Relaxed point defects in ErNi4In (F-43m)

Each is one defect in a periodic cell, named by the atoms that it adds and removes. Nearby atoms may have rearranged, and its site needn't be the most stable one. Unless it was free, the lattice is the bulk crystal's, which may come from another functional.

One interstitial N atom (Er8In8NNi32), relaxed in r2SCAN with the lattice free:
49
Lattice="6.9256 0 -6.9256 -7.0125 -6.9627 -0.0869 -0.0869 6.9627 -7.0125" pbc="T T T"
Er 3.388 3.547 -13.932
In 1.616 1.735 -12.205
In 5.109 5.301 -12.212
Ni 0.721 -0.847 -11.405
Ni -1.02 0.867 -11.415
Ni 4.236 2.64 -11.34
Ni 2.492 4.362 -11.346
Er 3.365 -0.01 -10.468
Er 6.829 3.547 -10.492
Ni -1.01 -0.847 -9.674
Ni 0.75 0.854 -9.645
Ni 2.519 2.598 -9.622
Ni 4.243 4.362 -9.595
In -1.81 1.735 -8.779
In 1.646 -1.769 -8.749
In 5.101 1.735 -8.719
In 1.646 5.067 -8.749
Ni -0.967 -2.609 -7.906
Ni -2.688 -0.893 -7.881
Ni 2.541 0.854 -7.853
Ni 0.773 2.598 -7.876
Ni -0.951 4.362 -7.903
Ni 0.744 -4.282 -7.848
Ni 4.301 -0.847 -7.824
Ni -4.225 0.869 -7.694
Er -3.576 -3.485 -7.045
Er -0.073 -0.01 -7.03
Ni -0.951 -4.334 -6.152
Ni -4.412 -0.893 -6.157
Ni -0.945 2.64 -6.158
Ni 0.8 4.362 -6.152
Ni 0.803 -2.609 -6.136
Ni 2.571 -0.847 -6.093
Ni -2.635 0.844 -6.104
Ni 4.311 0.867 -6.083
In -1.817 -1.765 -5.286
In 1.676 1.735 -5.293
Ni -0.999 0.844 -4.469
Ni -2.683 -4.334 -4.42
Ni -4.437 -2.609 -4.436
Ni 0.778 -0.893 -4.415
Er -3.599 -6.939 -3.504
Er -0.058 -3.485 -3.528
Ni 0.591 0.869 -2.878
Ni -4.378 -4.282 -2.725
Ni -2.667 -2.609 -2.666
Ni -0.946 -0.893 -2.691
N -5.28 -5.54 -1.823
Er -6.96 -6.939 -0.143

One interstitial B atom (BEr16In16Ni64), relaxed in r2SCAN with the lattice free:
97
Lattice="-6.9589 7.0127 7.0127 -6.9589 -6.9496 6.9496 6.9589 -6.9496 6.9496" pbc="T T T"
Ni 0.861 -0.852 2.606
Ni -0.861 0.877 2.616
Ni -2.584 -2.567 4.317
Ni -0.857 -0.84 4.35
In 1.729 -1.732 5.211
In -1.762 1.762 5.242
Ni 0.839 -4.359 6.07
Ni -0.876 -2.612 6.092
Ni -2.633 -0.847 6.108
Ni -4.36 0.886 6.107
Ni -6.154 -4.046 6.382
Er -0.018 0.009 6.946
Er -3.481 -3.455 6.974
Er 3.462 -3.464 6.964
Er -3.474 3.511 7.005
Ni 4.348 -6.079 7.806
Ni -0.876 -4.336 7.817
Ni 0.89 -2.667 7.761
Ni -2.647 0.915 7.821
Ni -2.584 -6.111 7.862
Ni -7.889 -4.272 7.903
Ni -4.352 -0.82 7.856
Ni -6.098 4.398 7.856
Ni -6.18 -2.434 7.995
In 1.729 -5.218 8.697
In -1.773 -1.726 8.703
In -5.23 1.793 8.736
In -5.228 -5.196 8.752
Ni 0.779 -0.991 9.438
Ni -0.93 0.847 9.53
Ni 0.861 -7.823 9.577
Ni -0.857 -6.079 9.589
Ni -2.633 -4.321 9.582
Ni 4.312 -4.339 9.612
Ni -4.352 -2.572 9.608
Ni 2.607 -2.604 9.576
Ni -7.835 0.912 9.616
Ni -2.611 2.654 9.627
Ni -4.348 4.383 9.634
Ni -6.069 -0.757 9.671
Er -3.474 -6.951 10.443
Er 3.485 -6.935 10.427
Er -0.018 -3.482 10.438
Er -6.977 -3.434 10.486
Er -3.497 0.04 10.468
Er -6.965 3.542 10.475
Ni -2.611 -9.573 11.299
Ni -0.861 -7.812 11.305
Ni -6.101 -6.067 11.304
Ni 0.858 -6.074 11.311
Ni -4.36 -4.322 11.314
Ni 2.599 -4.31 11.326
Ni -9.592 -2.578 11.325
Ni -2.647 -2.608 11.343
Ni -0.93 -0.899 11.276
Ni -7.835 -0.813 11.34
Ni -11.191 2.743 11.274
Ni -4.358 2.667 11.35
Ni -6.12 0.934 11.363
In 1.731 -8.626 12.183
In -1.762 -5.187 12.191
In -5.23 -1.693 12.222
In 1.731 -1.748 12.2
In -8.702 1.794 12.223
In -1.806 1.794 12.223
Ni -2.647 -7.766 13.039
Ni -0.93 -9.475 13.107
Ni -4.36 -6.053 13.068
Ni -6.101 -4.307 13.078
Ni 0.858 -4.3 13.071
Ni -7.816 -2.585 13.083
Ni -0.861 -2.562 13.077
Ni -9.543 -0.858 13.116
Ni -2.611 -0.802 13.083
Ni -4.358 0.921 13.096
Ni -11.191 0.845 13.171
Er -0.018 -6.892 13.945
Er -3.474 -3.423 13.939
Er -6.965 0.046 13.971
Ni -4.352 -7.802 14.774
Ni -2.633 -6.053 14.8
Ni -7.82 -4.301 14.816
Ni -0.857 -4.295 14.793
Ni -6.098 -2.573 14.827
Ni -4.348 -0.795 14.811
Ni -11.279 -0.838 14.855
In -5.228 -5.179 15.63
In -1.773 -8.649 15.679
In -8.687 -1.708 15.724
In -1.728 -1.654 15.671
Ni -2.584 -4.263 16.52
Ni -4.32 -2.523 16.54
Er -3.481 -6.919 17.408
Er -6.935 -3.452 17.469
Ni -6.154 -6.328 18
B -5.512 -5.156 19.172
Er -6.935 -6.859 20.876

One interstitial O atom (Er16In16Ni64O), relaxed in r2SCAN with the lattice free:
97
Lattice="-6.9117 6.987 6.9117 -6.9117 -6.987 6.9117 7.0003 -6.987 7.0003" pbc="T T T"
Ni 2.62 -2.617 2.64
Er 0.016 -3.468 3.471
Ni -2.571 -2.598 4.307
Ni -0.823 -0.847 4.312
Ni 2.64 -4.343 4.357
In -1.71 -5.219 5.203
In -1.703 1.744 5.167
Ni -4.31 0.846 6.05
Ni 2.672 -6.099 6.1
Ni 0.907 -4.343 6.087
Ni -0.81 -2.601 6.076
Ni -2.567 -0.843 6.058
Ni -4.098 -5.938 6.262
Er 0.07 -6.955 6.949
Er -3.407 -3.408 6.953
Ni 2.683 -7.834 7.818
Ni 4.429 -6.105 7.814
Ni -0.799 -4.327 7.808
Ni -6.053 -2.598 7.789
Ni 0.927 -2.617 7.803
Ni -4.302 -0.843 7.793
Ni -2.595 0.884 7.765
Ni -6.007 4.36 7.755
Ni -4.203 -7.849 7.863
Ni -2.476 -6.076 7.884
In -1.678 -8.687 8.682
In -5.156 -5.219 8.65
In 1.828 -5.243 8.698
In -1.687 -1.7 8.673
In -5.193 1.744 8.657
Ni -6.024 -7.834 9.499
Ni -7.73 -6.105 9.478
Ni -4.283 -2.601 9.55
Ni 0.839 -0.862 9.492
Ni -6.048 -0.847 9.537
Ni -7.793 0.881 9.541
Ni -0.889 0.911 9.471
Ni 2.688 -9.585 9.567
Ni 0.937 -7.83 9.562
Ni -0.769 -6.103 9.591
Ni -2.552 -4.327 9.561
Ni 2.642 -2.627 9.6
Er 0.042 -10.395 10.402
Er -3.411 -6.955 10.429
Er 3.571 -6.993 10.424
Er -6.889 -3.468 10.376
Er 0.007 -3.537 10.367
Er -3.434 0.032 10.406
Ni -6.016 -6.099 11.235
Ni -0.868 -0.862 11.199
Ni -7.772 -0.847 11.248
Ni 2.679 -11.251 11.317
Ni -2.555 -9.588 11.279
Ni -0.797 -7.83 11.297
Ni 0.945 -6.141 11.305
Ni 2.71 -4.44 11.286
Ni -4.273 -4.343 11.267
Ni -9.516 -2.627 11.265
Ni -2.556 -2.617 11.287
Ni -6.036 0.888 11.255
In -5.138 -8.727 12.133
In -5.138 -1.74 12.133
In -1.655 -12.206 12.152
In 1.818 -8.71 12.178
In -1.662 -5.243 12.188
In 1.818 -2.144 12.178
Ni 0.957 -11.251 13.038
Ni -0.793 -9.585 13.048
Ni -2.542 -7.834 13.043
Ni -4.26 -6.099 13.032
Ni -6.003 -4.343 13
Ni -7.72 -2.617 12.98
Ni -0.76 -2.627 13.002
Ni -2.504 -0.847 13.019
Ni 0.926 -4.44 13.07
Ni -9.408 -0.862 13.068
Er -6.865 -6.955 13.837
Er -3.381 -10.454 13.884
Er 0.064 -6.993 13.931
Er -10.283 -3.537 13.9
Er -3.387 -3.468 13.891
Ni -0.75 -11.34 14.745
Ni -7.724 -4.327 14.706
Ni -5.993 -2.601 14.717
Ni -4.252 -7.834 14.767
Ni -2.546 -6.105 14.788
Ni -0.788 -4.344 14.783
In -5.12 -5.219 15.617
In -1.585 -1.716 15.58
In -1.691 -8.703 15.687
Ni -2.488 -11.331 16.484
Ni -2.526 -4.353 16.522
Ni -9.477 -4.327 16.459
Er -3.492 -7.01 17.487
Ni -6.178 -5.938 18.005
O -5.094 -6.982 19.089
Er -6.696 -7.01 20.692

One interstitial S atom (Er16In16Ni64S), relaxed in r2SCAN with the lattice free:
97
Lattice="-6.9519 6.9862 6.9862 -6.9862 -6.9862 6.9519 6.9862 -6.9519 6.9862" pbc="T T T"
Ni 2.613 -2.645 2.714
Ni 0.846 -0.877 2.714
Er 0.002 -3.488 3.488
Er -3.444 -0.009 3.472
Ni -2.604 -2.59 4.333
Ni -0.87 -0.823 4.371
In -1.728 -5.218 5.223
In 1.749 -1.741 5.25
Ni 2.67 -6.087 6.106
Ni -4.351 -5.76 6.078
Ni 0.899 -4.335 6.09
Ni -0.845 -2.591 6.09
Ni -2.597 -0.821 6.106
Ni -4.345 0.872 6.084
Er 0.12 -6.945 6.974
Er -3.455 -3.37 6.974
Er -6.957 -0.009 6.985
Ni -0.884 -4.374 7.742
Ni 2.67 -7.813 7.832
Ni -2.608 -6.099 7.821
Ni 4.436 -6.103 7.816
Ni -7.801 -4.364 7.804
Ni -6.096 -2.59 7.825
Ni 0.872 -2.618 7.815
Ni -4.323 -0.821 7.832
Ni -2.613 0.946 7.816
Ni -6.124 4.324 7.916
Ni -4.351 -7.841 8.16
In -1.728 -8.696 8.701
In -5.206 -5.218 8.701
In 1.851 -5.222 8.697
In -1.732 -1.639 8.697
In -5.203 1.781 8.69
Ni -0.884 -6.177 9.545
Ni -2.687 -4.374 9.545
Ni 2.655 -2.633 9.545
Ni 0.857 -0.835 9.545
Ni 0.899 -7.829 9.584
Ni -7.801 -6.115 9.555
Ni -4.339 -2.591 9.584
Ni -6.058 -0.823 9.559
Ni -7.826 0.871 9.614
Ni -9.577 2.622 9.614
Er -0.213 -3.703 10.216
Er 0.002 -10.432 10.431
Er -6.941 -3.488 10.431
Er -3.455 -6.945 10.549
Er -3.47 0.052 10.458
Ni 2.613 -11.205 11.274
Ni -2.604 -9.586 11.329
Ni -0.845 -7.829 11.328
Ni -6.096 -6.094 11.329
Ni 0.872 -6.104 11.301
Ni 2.655 -4.374 11.286
Ni -4.339 -4.335 11.328
Ni -9.5 -2.662 11.257
Ni -2.614 -2.618 11.301
Ni -7.715 -0.877 11.275
Ni -0.884 -0.835 11.286
Ni -6.052 0.892 11.319
Ni -4.285 2.626 11.357
In 1.346 -2.144 11.775
In 1.749 -8.669 12.178
In -8.725 -5.205 12.177
In -5.179 -1.741 12.178
In -1.732 -5.222 12.28
Ni 0.846 -11.205 13.042
Ni -7.715 -2.645 13.042
Ni -0.87 -9.548 13.096
Ni -2.597 -7.813 13.099
Ni -4.323 -6.087 13.099
Ni -6.058 -4.36 13.096
Ni 0.857 -4.374 13.084
Ni -0.884 -2.633 13.084
Ni -9.221 -0.855 13.064
S -11.26 -0.812 13.107
Ni -2.59 -0.849 13.07
Er -3.444 -10.447 13.91
Er -6.957 -6.935 13.91
Er -10.502 -3.42 13.866
Er -3.47 -3.461 13.971
Ni -4.345 -7.835 14.791
Ni -7.826 -4.305 14.79
Ni -0.857 -4.347 14.834
Ni -6.052 -2.6 14.811
Ni -2.613 -6.103 14.865
In -1.739 -8.694 15.7
In -5.203 -5.229 15.7
In -1.681 -1.707 15.676
Ni -2.582 -11.333 16.524
Ni -7.843 -6.072 16.524
Ni -9.577 -4.305 16.541
Ni -4.285 -2.562 16.545
Er -3.515 -7.006 17.486
Ni -6.124 -6.004 18.243
In -8.667 -5.229 19.164
Er -6.881 -7.006 20.852

One interstitial C atom (CEr16In16Ni64), relaxed in r2SCAN with the lattice free:
97
Lattice="-6.9712 6.9712 6.9712 -6.9712 -6.9712 6.9712 6.9712 -6.9712 6.9712" pbc="T T T"
Ni -2.56 -2.564 4.306
Ni -0.843 -0.846 4.354
In 1.744 -1.745 5.222
In -1.741 1.741 5.222
Ni 0.864 -4.359 6.094
Ni -0.868 -2.628 6.097
Ni -2.625 -0.872 6.097
Ni -4.355 0.861 6.094
Er -0.009 -0.012 6.949
Er -3.487 -3.491 6.962
Er 3.471 -3.478 6.975
Er -3.474 3.468 6.975
Ni 4.356 -6.106 7.824
Ni -0.868 -4.355 7.824
Ni 0.876 -2.644 7.809
Ni -4.352 -0.872 7.824
Ni -2.64 0.873 7.809
Ni -6.102 4.353 7.824
Ni -2.56 -6.147 7.889
Ni -6.143 -2.564 7.889
In 1.744 -5.231 8.708
In -1.755 -1.759 8.694
In -5.227 1.741 8.708
In -5.227 -5.231 8.758
Ni 0.828 -0.926 9.527
Ni -0.923 0.825 9.527
Ni -6.102 -7.833 9.581
Ni 0.869 -7.843 9.591
Ni -7.829 -6.106 9.581
Ni -0.843 -6.098 9.607
Ni -2.625 -4.355 9.581
Ni 4.331 -4.363 9.607
Ni -4.352 -2.628 9.581
Ni 2.619 -2.618 9.591
Ni -6.095 -0.846 9.607
Ni -7.839 0.865 9.591
Ni -2.615 2.616 9.591
Ni -4.359 4.327 9.607
Er 3.497 -6.958 10.44
Er -0.009 -3.504 10.44
Er -3.5 -0.012 10.44
Er -6.954 3.493 10.44
Er -3.474 -6.983 10.466
Er -6.98 -3.478 10.466
Ni -2.615 -9.6 11.318
Ni -0.858 -7.843 11.318
Ni -6.099 -6.102 11.313
Ni 0.872 -6.11 11.321
Ni -4.355 -4.359 11.313
Ni 2.616 -4.351 11.321
Ni -9.596 -2.618 11.318
Ni -2.64 -2.644 11.326
Ni -7.839 -0.862 11.318
Ni -0.923 -0.926 11.277
Ni -6.107 0.869 11.321
Ni -4.347 2.612 11.321
In 1.744 -8.666 12.193
In -1.741 -5.231 12.193
In 1.744 -1.796 12.193
In -5.227 -1.745 12.193
In -8.662 1.741 12.193
In -1.792 1.741 12.193
Ni -0.923 -9.535 13.109
Ni -2.64 -7.817 13.061
Ni -4.355 -6.102 13.073
Ni -6.099 -4.359 13.073
Ni 0.872 -4.351 13.065
Ni -7.814 -2.644 13.061
Ni -0.858 -2.618 13.069
Ni -9.532 -0.926 13.109
Ni -2.615 -0.862 13.069
Ni -4.347 0.869 13.065
Ni 0.736 -11.194 13.201
Ni -11.19 0.733 13.201
Er -0.009 -6.958 13.946
Er -3.474 -3.478 13.92
Er -6.954 -0.012 13.946
Ni -4.352 -7.833 14.805
Ni -2.625 -6.106 14.805
Ni -7.829 -4.355 14.805
Ni -0.843 -4.363 14.78
Ni -6.102 -2.628 14.805
Ni -4.359 -0.846 14.78
Ni -0.923 -11.286 14.86
Ni -11.282 -0.926 14.86
In -5.227 -5.231 15.628
In -1.755 -8.702 15.693
In -8.699 -1.759 15.693
In -1.728 -1.731 15.665
Ni -2.56 -4.315 16.498
Ni -4.311 -2.564 16.498
Er -3.487 -6.971 17.424
Er -6.967 -3.491 17.424
Ni -6.235 -6.238 18.156
Ni -4.219 -4.223 18.156
C -5.227 -5.231 19.164
Er -6.967 -6.971 20.904

One interstitial He atom (Er16HeIn16Ni64), relaxed in r2SCAN with the lattice free:
97
Lattice="6.9673 -6.9659 -6.9655 6.9549 6.964 6.9549 6.9568 -6.9677 6.9568" pbc="T T T"
Er 6.975 -6.956 -6.953
In 8.71 -5.225 -5.214
Ni 6.1 -6.101 -4.338
Ni 4.346 -4.343 -4.34
Er 6.97 -3.483 -3.482
Ni 11.31 -9.591 -2.62
Ni 7.837 -6.101 -2.626
Ni 9.592 -4.344 -2.621
Ni 4.347 -2.622 -2.612
In 5.229 -5.223 -1.752
In 12.169 -12.156 -1.724
In 8.704 -8.706 -1.745
In 12.148 -5.259 -1.701
In 1.821 -1.76 -1.662
Ni 11.337 -7.829 -0.89
Ni 9.592 -6.103 -0.878
Ni 7.835 -4.347 -0.869
Ni 6.107 -2.621 -0.872
Ni 4.36 -0.871 -0.855
Ni 11.248 -0.903 -0.805
Er 10.445 -10.435 0.001
Er 6.963 -6.953 -0.015
Er 10.449 -3.469 -0.006
Er 6.958 -0.011 -0.001
Ni 9.645 -7.869 0.799
Ni 13.06 -11.315 0.863
Ni 14.791 -9.589 0.866
Ni 11.321 -6.103 0.852
Ni 6.099 -4.343 0.854
Ni 13.065 -4.345 0.852
Ni 7.828 -2.625 0.86
Ni 2.629 -0.871 0.877
Ni 9.558 -0.863 0.886
Ni 4.345 0.857 0.862
Ni 11.301 0.863 0.87
In 12.19 -8.706 1.742
In 8.725 -5.19 1.719
In 15.653 -5.225 1.735
In 5.223 -1.755 1.74
In 12.191 -1.74 1.739
Ni 7.981 -7.614 2.436
Ni 9.572 -9.567 2.622
Ni 14.792 -7.834 2.615
Ni 6.091 -6.073 2.608
Ni 13.067 -6.103 2.607
Ni 4.337 -4.343 2.616
Ni 11.311 -4.349 2.61
Ni 9.584 -2.626 2.617
Ni 16.533 -2.623 2.613
Ni 7.825 -0.888 2.62
Ni 14.783 -0.868 2.606
Ni 6.089 0.808 2.606
Ni 4.344 2.603 2.62
Er 10.452 -6.958 3.482
Er 17.39 -6.955 3.469
Er 6.964 -3.486 3.481
Er 13.923 -3.485 3.476
Er 3.482 -0.011 3.475
Er 10.444 -0.012 3.486
Er 6.959 3.234 3.476
Ni 13.057 -7.834 4.335
Ni 7.832 -6.08 4.349
Ni 14.78 -6.103 4.344
Ni 9.59 -4.346 4.347
Ni 16.536 -4.349 4.342
Ni 11.314 -2.623 4.34
Ni 6.103 -0.888 4.341
Ni 13.064 -0.868 4.342
Ni 9.58 2.606 4.339
Ni 7.836 0.812 4.353
In 15.661 -8.708 5.21
In 12.191 -5.227 5.216
In 8.706 -1.758 5.223
Ni 9.58 -6.114 6.097
Ni 16.528 -6.105 6.098
Ni 7.831 -4.346 6.107
Ni 14.784 -4.346 6.098
Ni 6.1 -2.626 6.101
Ni 13.057 -2.624 6.098
Ni 11.301 -0.873 6.089
Ni 9.581 0.854 6.098
Ni 7.823 2.606 6.097
Ni 6.104 4.365 6.087
Er 10.432 -3.51 6.949
Er 6.969 -0.012 6.961
Er 10.461 3.445 6.978
Ni 13.06 -4.365 7.818
Ni 14.777 -2.606 7.83
Ni 9.573 -0.873 7.818
Ni 11.303 0.853 7.82
Ni 7.826 4.342 7.819
In 15.704 -5.261 8.654
In 12.138 -1.756 8.655
Ni 9.581 -2.624 9.573
He 13.971 -1.796 10.488
Ni 11.314 -2.606 11.293
Ni 12.874 -0.65 11.452

One interstitial Be atom (BeEr16In16Ni64), relaxed in r2SCAN with the lattice free:
97
Lattice="6.9705 -6.9129 -6.9705 6.9705 6.9705 6.9129 6.9129 -6.9705 6.9705" pbc="T T T"
In 8.698 -5.18 -5.232
Ni 7.821 -7.743 -4.355
Er 6.961 -3.442 -3.495
Er 10.411 -6.946 -3.418
Ni 11.303 -2.561 -2.65
Ni 11.302 -9.547 -2.614
Ni 7.81 -6.055 -2.614
Ni 9.577 -4.307 -2.633
Ni 4.357 -2.635 -2.645
In 5.22 -5.206 -1.755
In 8.693 -8.665 -1.676
Ni 13.029 -9.532 -0.867
Ni 11.284 -7.8 -0.856
Ni 9.558 -6.074 -0.856
Ni 7.826 -4.329 -0.867
Ni 6.111 -2.635 -0.892
Ni 13.051 -2.577 -0.924
Ni 11.293 -0.829 -0.905
Ni 4.271 -1.131 -0.806
Er 10.413 -3.449 -0.052
Er 10.431 -10.419 0.024
Er 6.938 -6.927 0.024
Er 13.855 0.024 -0.033
Ni 11.29 -6.068 0.845
Ni 13.054 -4.304 0.793
Ni 7.797 -2.595 0.844
Ni 9.543 -0.833 0.825
Ni 11.293 0.897 0.821
Ni 13.012 -11.277 0.86
Ni 9.554 -7.804 0.893
Ni 6.08 -4.346 0.86
Ni 2.563 -0.911 0.903
Ni 4.271 0.797 1.122
In 12.156 -8.642 1.743
In 8.716 -5.202 1.743
In 5.207 -1.747 1.738
In 12.113 -1.694 1.685
Ni 13.078 -6.047 2.535
Ni 11.31 -4.28 2.535
Ni 14.752 -7.813 2.597
Ni 2.644 -2.624 2.615
Ni 9.545 -2.606 2.597
Ni 7.797 -0.852 2.586
Ni 6.111 0.883 2.626
Ni 13.051 0.915 2.568
Ni 4.357 2.636 2.626
Ni 11.303 2.642 2.553
Er 14.089 -3.269 3.26
Er 10.413 0.044 3.44
Er 6.961 3.487 3.434
Er 10.448 -6.91 3.54
Er 6.945 -3.484 3.475
Ni 7.753 -6.087 4.325
Ni 14.815 -6.047 4.271
Ni 16.556 -4.304 4.295
Ni 11.31 -2.543 4.271
Ni 6.08 -0.868 4.337
Ni 13.054 -0.801 4.295
Ni 7.826 0.858 4.32
Ni 9.577 2.625 4.298
Ni 12.987 -7.745 4.362
Ni 9.612 -4.371 4.362
In 12.495 -4.862 4.854
In 15.606 -8.642 5.193
In 5.181 -5.224 5.216
In 8.716 -1.752 5.193
In 5.22 1.746 5.198
In 8.698 5.224 5.172
Ni 14.815 -4.28 6.039
Ni 13.078 -2.543 6.039
Ni 7.81 2.606 6.047
Be 11.213 -6.145 6.137
Ni 16.504 -6.068 6.059
Ni 7.753 -4.334 6.079
Ni 11.29 -0.854 6.059
Ni 9.558 0.848 6.065
Ni 9.256 -6.173 6.165
Er 13.809 -6.91 6.901
Er 10.448 -3.548 6.901
Er 6.938 -0.032 6.918
Er 10.411 3.41 6.938
Ni 12.987 -4.371 7.737
Ni 7.821 4.346 7.735
Ni 7.793 -2.648 7.814
Ni 14.752 -2.606 7.804
Ni 9.554 -0.902 7.795
Ni 11.284 0.848 7.791
In 15.606 -5.202 8.633
In 12.156 -1.752 8.633
In 8.693 1.668 8.656
Ni 13.029 0.858 9.523
Ni 11.302 2.606 9.539
Ni 9.535 -2.648 9.557
Ni 16.505 -2.595 9.552
Ni 14.763 -0.852 9.552
Er 10.431 -0.032 10.411
Ni 13.012 -0.868 11.269

One interstitial F atom (Er16FIn16Ni64, net moment 2.4 μB), relaxed in r2SCAN with the lattice free:
97
Lattice="7.0049 -6.9925 -7.0049 6.9141 6.9925 6.9141 6.9141 -6.9925 6.9141" pbc="T T T"
Ni 6.131 -6.126 -4.418
Ni 4.392 -4.364 -4.364
Er 6.991 -3.504 -3.534
Ni 7.834 -6.128 -2.688
Ni 9.582 -4.377 -2.699
In 8.724 -8.718 -1.835
In 5.241 -5.235 -1.78
In 1.761 -1.758 -1.755
In 8.721 -1.758 -1.805
Ni 11.327 -7.81 -0.952
Ni 9.579 -6.13 -0.944
Ni 7.821 -4.371 -0.928
Ni 6.106 -2.63 -0.912
Ni 11.092 -1.12 -0.718
Er 6.943 -0.018 -0.055
Er 10.416 -3.569 -0.042
Er 3.49 -3.504 -0.027
Ni 13.019 -11.344 0.745
Ni 9.614 -7.864 0.76
Ni 11.318 -6.13 0.795
Ni 6.089 -4.364 0.803
Ni 13.073 -4.377 0.793
Ni 7.809 -2.643 0.809
Ni 2.586 -0.863 0.815
Ni 9.479 -0.875 0.895
Ni 11.229 0.859 0.853
In 12.21 -8.718 1.65
In 8.703 -5.285 1.672
In 12.18 -1.758 1.654
In 5.186 -1.726 1.703
In 8.693 1.708 1.682
Ni 9.586 -9.636 2.545
Ni 7.916 -7.868 2.458
Ni 14.81 -7.855 2.538
Ni 6.167 -6.133 2.5
Ni 13.062 -6.128 2.541
Ni 14.751 -0.863 2.479
Ni 4.377 -4.352 2.608
Ni 11.302 -4.371 2.553
Ni 9.566 -2.643 2.565
Ni 7.781 -0.872 2.593
Ni 6.077 0.863 2.558
Er 10.453 -7.011 3.408
Er 13.908 -3.504 3.383
Er 7.02 -3.442 3.354
Er 3.44 0.034 3.424
Er 10.429 -0.018 3.432
Er 6.979 3.424 3.395
Ni 7.874 -6.133 4.208
Ni 14.793 -6.126 4.244
Ni 13.033 -0.872 4.235
Ni 11.289 -9.623 4.266
Ni 13.054 -7.865 4.256
Ni 9.571 -4.364 4.285
Ni 16.543 -4.352 4.27
Ni 11.287 -2.63 4.268
Ni 4.295 -2.501 4.278
Ni 6.069 -0.817 4.306
Ni 7.816 0.863 4.297
Ni 9.574 2.621 4.281
Ni 4.332 4.285 4.316
In 12.155 -5.235 5.134
In 5.195 -4.735 5.179
In 8.671 -1.726 5.189
In 5.195 1.749 5.179
Ni 11.256 -7.865 6.012
Ni 9.517 -6.126 6.024
Ni 7.766 -4.352 5.998
Ni 14.738 -4.364 5.982
Ni 13.023 -2.63 5.999
Ni 11.277 -0.872 6.033
Ni 9.562 0.864 6.041
Ni 6.058 4.285 6.042
Ni 16.435 -6.133 6.06
Ni 6.096 -2.501 6.08
Ni 7.814 2.615 6.052
Er 13.88 -0.018 6.836
Er 10.402 -3.504 6.884
Er 17.289 -3.442 6.913
Er 6.951 0.034 6.935
Ni 11.248 -6.128 7.726
Ni 13.008 -4.371 7.714
Ni 14.744 -2.643 7.702
Ni 7.801 -2.629 7.784
Ni 9.559 -0.863 7.789
Ni 11.265 0.866 7.772
Ni 7.768 4.37 7.751
In 8.607 -5.238 8.591
In 12.13 -1.758 8.614
In 8.697 1.754 8.681
Ni 11.236 -4.377 9.475
Ni 9.537 -2.623 9.521
Ni 9.504 4.364 9.488
Er 10.46 0.03 10.444
Ni 13.217 -1.12 10.985
F 12.109 0.085 12.093
Er 13.759 0.03 13.743
